Relaxed point defects in Bi2W2O9 (Pbcn)

Each is one defect in a periodic cell, named by the atoms that it adds and removes. Nearby atoms may have rearranged, and its site needn't be the most stable one. Unless it was free, the lattice is the bulk crystal's, which may come from another functional.

Nb in place of one W atom (Bi32NbO144W31, charge +2, atomic moments summing to 0.9 μB), loosely relaxed in r2SCAN:
208
Lattice="0 0 10.9163 0 -10.873 5.4581 23.8366 0 0" pbc="T T T"
W 1.876 -1.444 0.894
O 3.712 -1.136 1.104
O 0.088 -1.476 1.523
O 20.217 -1.028 1.462
W 22.005 -1.338 1.822
Bi 16.56 -1.472 1.978
O 6.007 -2.72 2.247
O 10.347 -2.493 2.316
O 9.796 -5.273 2.708
O 2.178 -2.558 2.704
O 21.798 -2.859 2.758
O 14.014 -0.173 2.76
O 22.316 -5.645 3.134
O 13.473 -2.957 3.136
O 17.861 -5.473 3.2
O 17.865 -2.761 3.206
O 22.12 -0.162 3.157
O 17.831 -0.054 3.19
Bi 4.765 -1.388 3.442
Bi 4.703 -6.678 3.513
Bi 7.309 -4.027 3.465
W 10.085 -6.785 3.649
W 10.094 -1.347 3.64
W 1.842 -4.025 3.697
O 8.278 -7.181 3.98
O 3.63 -4.483 3.989
O 8.295 -1.762 3.969
O 11.899 -6.481 4.1
O 0.037 -3.718 4.118
O 11.91 -1.037 4.094
O 15.531 -7.169 4.223
O 20.238 -4.437 4.203
O 15.526 -1.744 4.209
W 13.736 -6.774 4.547
W 22.017 -4.034 4.545
W 13.737 -1.337 4.546
Bi 19.146 -6.664 4.702
Bi 16.573 -3.969 4.703
Bi 19.084 -1.258 4.697
O 5.958 -2.793 4.948
O 5.97 -8.24 5.001
O 5.995 -5.506 5.002
O 10.352 -2.962 5.047
O 5.866 -0.066 4.967
O 10.32 -8.394 5.061
O 1.571 -5.674 5.056
O 1.794 -0.118 5.086
O 9.779 -5.608 5.429
O 2.162 -2.833 5.411
O 9.799 -0.184 5.428
O 14.025 -10.712 5.501
O 2.139 -8.347 5.491
O 21.716 -7.984 5.486
O 14.012 -5.274 5.495
O 21.739 -2.536 5.495
O 17.848 -10.817 5.916
O 22.25 -10.638 5.86
O 17.877 -8.101 5.933
O 13.481 -7.936 5.859
O 17.858 -5.37 5.926
O 22.281 -5.195 5.855
O 17.858 -2.661 5.927
O 13.481 -2.501 5.859
Bi 4.742 -9.701 6.183
Bi 7.255 -6.942 6.225
Bi 4.695 -4.216 6.218
Bi 7.26 -1.51 6.165
W 10.084 -9.553 6.383
W 1.827 -6.818 6.391
W 10.097 -4.11 6.37
W 1.875 -1.34 6.401
O 8.284 -9.15 6.724
O 3.627 -6.389 6.694
O 8.295 -3.662 6.692
O 0.032 -1.575 6.722
O 11.905 -9.845 6.818
O 23.819 -7.123 6.829
O 11.903 -4.414 6.823
O 3.654 -0.997 6.825
O 20.209 -6.366 6.9
O 15.528 -9.125 6.96
O 15.53 -3.707 6.955
O 20.216 -0.994 6.99
W 13.737 -9.536 7.278
W 21.982 -6.805 7.262
W 13.739 -4.1 7.277
W 22.013 -1.358 7.264
Bi 19.083 -9.608 7.393
Bi 16.571 -6.897 7.437
Bi 19.135 -4.171 7.427
Bi 16.565 -1.467 7.442
O 5.973 -10.866 7.711
O 5.906 -8.149 7.725
O 5.984 -5.394 7.71
O 1.565 -5.17 7.733
O 5.982 -2.672 7.706
O 10.337 -7.924 7.776
O 10.357 -2.488 7.778
O 1.949 -10.631 7.874
O 9.802 -10.709 8.165
O 21.604 -8.303 8.207
O 2.079 -7.799 8.244
O 14.006 -5.612 8.216
O 9.774 -5.271 8.158
O 21.809 -2.867 8.211
O 2.056 -2.511 8.168
O 14.018 -0.172 8.222
O 3.234 -10.24 8.367
O 13.465 -8.389 8.597
O 22.227 -5.672 8.597
O 13.476 -2.95 8.595
O 22.303 -0.206 8.575
O 17.866 -8.191 8.652
O 17.865 -5.481 8.656
O 17.86 -2.766 8.657
O 17.846 -0.052 8.662
Bi 7.227 -9.422 8.945
Bi 4.677 -6.643 8.924
Bi 7.291 -3.97 8.908
Bi 4.729 -1.302 8.975
W 10.08 -6.781 9.099
W 1.822 -4.048 9.068
W 10.103 -1.342 9.099
Nb 1.648 -9.169 9.404
O 8.277 -7.204 9.423
O 3.625 -4.426 9.394
O 8.306 -1.764 9.432
O 23.674 -9.105 9.46
O 11.895 -6.472 9.548
O 0.006 -3.819 9.528
O 11.911 -1.033 9.561
O 15.523 -7.171 9.665
O 20.216 -4.367 9.691
O 15.531 -1.741 9.679
O 20.047 -9.807 9.756
W 21.813 -9.458 9.998
W 13.73 -6.772 10
W 22.015 -4.038 10.01
W 13.742 -1.337 10.009
Bi 16.571 -9.387 10.173
Bi 19.115 -6.67 10.157
Bi 16.578 -3.955 10.166
Bi 19.128 -1.254 10.15
O 5.982 -5.509 10.44
O 6.011 -2.796 10.443
O 6.052 -0.079 10.426
O 10.331 -8.393 10.512
O 5.927 -8.246 10.469
O 1.615 -5.668 10.533
O 10.343 -2.964 10.515
O 1.625 -0.236 10.535
O 9.781 -5.622 10.882
O 2.014 -2.956 10.891
O 9.785 -0.179 10.888
O 14.022 -10.714 10.957
O 2.263 -8.292 11.009
O 21.684 -7.947 10.955
O 14.014 -5.275 10.952
O 21.862 -2.53 10.975
O 22.179 -10.603 11.296
O 13.478 -7.935 11.313
O 22.249 -5.214 11.32
O 13.484 -2.501 11.32
O 17.832 -10.822 11.398
O 17.867 -8.083 11.381
O 17.859 -5.368 11.393
O 17.864 -2.657 11.388
Bi 7.259 -6.936 11.632
Bi 7.334 -1.509 11.636
Bi 4.744 -4.194 11.669
W 10.089 -9.554 11.827
W 10.1 -4.124 11.83
Bi 4.781 -9.636 11.853
W 1.831 -6.691 11.951
O 8.288 -9.153 12.163
O 0.02 -7.117 12.25
O 3.632 -6.355 12.25
O 8.299 -3.715 12.174
O 11.907 -9.844 12.283
O 11.908 -4.424 12.279
O 15.528 -9.128 12.408
O 15.532 -3.71 12.417
O 20.211 -6.403 12.465
W 13.738 -9.537 12.735
W 21.997 -6.791 12.742
W 13.741 -4.107 12.736
Bi 19.128 -9.63 12.897
Bi 16.582 -6.897 12.9
Bi 19.134 -4.17 12.883
O 6.016 -10.831 13.205
O 1.587 -10.594 13.248
O 5.954 -8.143 13.189
O 10.328 -7.933 13.243
O 6.001 -5.408 13.183
O 1.541 -5.181 13.258
O 9.799 -10.706 13.624
O 21.769 -8.311 13.675
O 2.108 -7.934 13.692
O 14.01 -5.617 13.678
O 13.478 -8.387 14.054
O 17.867 -8.205 14.116
Bi 7.311 -9.401 14.41
W 1.844 -9.47 14.593
O 3.653 -9.889 14.879
O 20.225 -9.894 15.108
O 0.024 -9.196 15.055
W 22.008 -9.482 15.452
Bi 16.574 -9.388 15.613
